Relaxed structures: Fm-3m LaN(100) on P4/nmm SrTiN2(001)

1 cell of LaN(100) on 1 of SrTiN2(001), with [01-1] along [100]; the film is strained by +3.6% and +3.6% in the plane and −1.9% along its normal. The learned potential PET-MAD placed the film on the substrate, for up to three pairs of terminations. DFT then relaxed up to 6 Å on each side of the interface, with the rest of the substrate held and the rest of the film rigid, and the same atoms of each slab alone.

The strained slab of Fm-3m LaN(100) alone (9 La and 9 N atoms), relaxed in r2SCAN+rVV10:
18
Lattice="3.877 0 0 0 3.877 0 0 0 33.6" pbc="T T F"
La 0.113 1.903 6.531
N 1.606 3.841 6.66
N 3.856 1.904 8.96
La 2.013 3.841 9.017
La 0.009 1.903 11.609
N 1.948 3.842 11.609
N 0.009 1.903 14.205
La 1.948 3.842 14.205
La 0.009 1.903 16.8
N 1.948 3.842 16.8
N 0.009 1.903 19.395
La 1.948 3.842 19.395
La 0.009 1.903 21.99
N 1.948 3.842 21.99
La 1.958 0.013 24.522
N 3.864 1.882 24.574
N 1.929 3.506 26.905
La 0.006 2.005 26.994
